Computed properties of AgAlSiTe3Se (P1)

AgAlSiTe3Se was built from AgAlSiTe4 (I-4; itself a constructed crystal) by replacing 25% of the Te by Se in an ordered pattern.

The geometry is from r2SCAN (our DFT code, 500 eV cutoff). Single-point runs followed with the hybrid HSE06 (VASP). Values from PBEsol (our DFT code) follow a separate relaxation.

Computing times, on virtual CPUs of a shared AMD EPYC server
Method | k-points | One run
r2SCAN (our DFT code) | 5×5×5 | 2.4 min on 1 CPU
PBEsol (our DFT code) | 5×5×5 | 95 s on 1 CPU
TASK (GPAW) | 5×5×5 | not given
HSE06 (VASP) | 3×3×3 | not given
One run is the wall time to compute the 7-atom cell from scratch, at fixed geometry with those k-points, plus any analysis of its bands, orbitals and charges, which differs between methods.

Spin-orbit coupling is left out of the properties listed below, though the crystal holds Te.

data_AgAlSiTe3Se
_symmetry_space_group_name_H-M 'P1'
_symmetry_Int_Tables_number 1
_cell_length_a 6.055
_cell_length_b 6.141
_cell_length_c 6.977
_cell_angle_alpha 115.76
_cell_angle_beta 114.16
_cell_angle_gamma 90.81
loop_
_atom_site_label
_atom_site_fract_x
_atom_site_fract_y
_atom_site_fract_z
Al1 0.2586 0.7373 0.4901
Si1 0.4933 0.4954 0.0075
Ag1 0.0052 0.0101 0.0046
Se1 0.4011 0.403 0.2579
Te1 0.1231 0.5843 0.7332
Te2 0.8567 0.8721 0.2762
Te3 0.6119 0.1478 0.7303

At 0 K, r2SCAN finds no imaginary vibration at the zone centre. Its r2SCAN energy of mixing from AgAlSiTe4 and AgAlSiSe4 in the I-4 structure is +10 meV/atom.

Property | Method and value
Band gap (eV) | r2SCAN gives 1.73, HSE06 gives 2.21, PBEsol gives 1.20
Formation energy (eV/atom) | r2SCAN gives −0.372, PBEsol gives −0.261
Volume per atom (Å³) | r2SCAN gives 29.61, PBEsol gives 28.16
Mean static permittivity | r2SCAN gives 9.9, PBEsol gives 12.0
Bulk modulus (GPa) | PBEsol gives 34
Harmonic-mean electron mass (m_e) | r2SCAN gives 0.551, PBEsol gives 0.465

In r2SCAN the gap is indirect; the conduction edge is mainly Te p and Si s.